Relaxed structures: I-42d AgGaS2(110) on Fddd InOF(100)

1 cell of AgGaS2(110) on 1 of InOF(100), with [1-11] along [01-1]; the film is strained by +3.5% and −0.9% in the plane and −0.8% along its normal. The learned potential PET-MAD placed the film on the substrate, for up to three pairs of terminations. DFT then relaxed up to 6 Å on each side of the interface, with the rest of the substrate held and the rest of the film rigid, and the same atoms of each slab alone.

The interface (11 Ag, 22 F, 11 Ga, 22 In, 22 O and 22 S atoms), relaxed in r2SCAN+rVV10:
110
Lattice="6.6107 0 0 -1.2867 6.4843 0 0 0 56" pbc="T T F"
F 1.167 0.88 7.144
In 1.622 1.986 8.686
O 3.797 2.24 8.67
O 1.707 4.08 8.781
In 3.78 4.215 9.143
F -0.969 5.085 9.27
F -0.238 1.673 9.698
O 2.239 0.848 10.434
In 4.409 1.276 10.42
In 0.893 5.169 10.38
O 3.117 5.634 10.53
F 4.416 3.374 11.189
F 1.043 3.311 11.44
O 5.526 0.945 12.224
In 1.074 1.32 12.179
O -0.235 5.61 12.191
In 4.233 5.269 12.326
F 2.996 1.722 13.041
F 2.338 4.923 13.167
In 4.902 1.944 13.983
O 0.436 2.356 13.983
O 4.888 4.129 13.983
In 0.422 4.54 13.983
F 1.653 0 14.864
F 4.958 0 14.864
In 1.597 1.944 15.745
O 3.742 2.356 15.745
O 1.582 4.129 15.745
In 3.727 4.54 15.745
F -0.322 1.621 16.625
F -0.965 4.863 16.625
O 2.226 0.886 17.506
In 4.371 1.298 17.506
In 0.953 5.187 17.506
O 3.098 5.598 17.506
F 1.009 3.242 18.386
F 4.315 3.242 18.386
O 5.531 0.886 19.267
In 1.065 1.298 19.267
In 4.259 5.187 19.267
O -0.207 5.598 19.267
F 2.984 1.621 20.148
F 2.34 4.863 20.148
In 4.902 1.944 21.028
O 0.436 2.356 21.028
O 4.888 4.129 21.028
In 0.422 4.54 21.028
F 5.042 0.015 21.896
F 0.353 6.481 21.909
In 1.624 1.949 22.76
O 3.77 2.356 22.793
O 1.6 4.124 22.776
In 3.738 4.554 22.785
F -0.941 4.755 23.658
F -0.259 1.633 23.8
O 2.228 0.885 24.526
O 3.102 5.631 24.502
In 4.346 1.336 24.58
In 0.964 5.183 24.557
F 1.081 3.28 25.445
F 4.06 3.25 25.495
In 0.836 1.322 26.081
O -0.292 5.567 26.241
O 5.42 0.914 26.343
In 4.172 5.218 26.316
F 2.136 5.155 27.059
Ga 0.506 5.51 28.047
S 1.941 1.293 28.263
Ag 4.398 1.925 28.259
S 4.962 4.411 28.564
S 1.455 4.587 29.986
Ga 3.627 5.149 30.295
S 5.238 0.927 30.453
Ag 0.9 2.15 30.465
S 4.508 4.147 32.145
Ag 0.318 5.046 32.213
Ga 4.256 1.87 32.284
S 2.089 1.145 32.45
S 5.385 1.183 34.147
Ga 0.959 1.878 34.294
Ag 3.601 5.138 34.291
S 1.215 4.155 34.445
S 1.863 0.915 36.156
Ag 4.252 1.898 36.306
Ga 0.314 5.122 36.306
S 4.741 4.428 36.453
S 1.436 4.425 38.17
Ag 0.939 1.896 38.314
Ga 3.621 5.12 38.317
S 5.163 0.913 38.468
S 4.525 4.157 40.179
Ga 4.263 1.88 40.329
Ag 0.303 5.14 40.329
S 2.079 1.186 40.476
S 5.385 1.183 42.193
Ga 0.959 1.878 42.34
Ag 3.601 5.138 42.337
S 1.215 4.155 42.49
S 1.852 0.917 44.224
Ag 4.235 1.93 44.342
Ga 0.311 5.114 44.35
S 4.73 4.452 44.498
S 1.452 4.381 46.182
Ga 3.609 5.165 46.381
S 5.228 0.957 46.51
Ag 1.17 1.792 46.556
Ga 3.818 2.053 47.883
Ag 0.081 5.565 47.94
S 4.458 4.19 48.238
S 2.062 1.272 48.87

The strained slab of I-42d AgGaS2(110) alone (11 Ag, 11 Ga and 22 S atoms), relaxed in r2SCAN+rVV10:
44
Lattice="6.6107 0 0 -1.2867 6.4843 0 0 0 34.56" pbc="T T F"
S 1.754 0.933 6.73
S 4.677 4.503 7.355
Ag 3.768 2.05 7.647
Ga 0.043 5.54 7.71
Ag 1.069 1.701 9.044
S 1.393 4.371 9.085
Ga 3.56 5.145 9.216
S 5.194 0.929 9.412
S 4.482 4.184 11.096
Ga 4.255 1.905 11.246
Ag 0.253 5.157 11.251
S 2.062 1.21 11.373
S 5.37 1.206 13.107
Ga 0.944 1.901 13.254
Ag 3.586 5.161 13.251
S 1.2 4.178 13.405
S 1.848 0.938 15.116
Ag 4.237 1.921 15.266
Ga 0.3 5.145 15.266
S 4.726 4.451 15.413
S 1.421 4.448 17.13
Ag 0.924 1.919 17.274
Ga 3.606 5.143 17.277
S 5.149 0.936 17.427
S 4.51 4.18 19.139
Ga 4.248 1.903 19.289
Ag 0.288 5.163 19.289
S 2.064 1.209 19.436
S 5.37 1.206 21.153
Ga 0.944 1.901 21.3
Ag 3.586 5.161 21.297
S 1.2 4.178 21.45
S 1.837 0.94 23.184
Ag 4.22 1.953 23.302
Ga 0.296 5.137 23.309
S 4.715 4.475 23.458
S 1.437 4.404 25.142
Ga 3.595 5.188 25.341
S 5.213 0.98 25.47
Ag 1.155 1.815 25.516
Ga 3.804 2.076 26.843
Ag 0.067 5.588 26.9
S 4.443 4.213 27.198
S 2.047 1.295 27.83
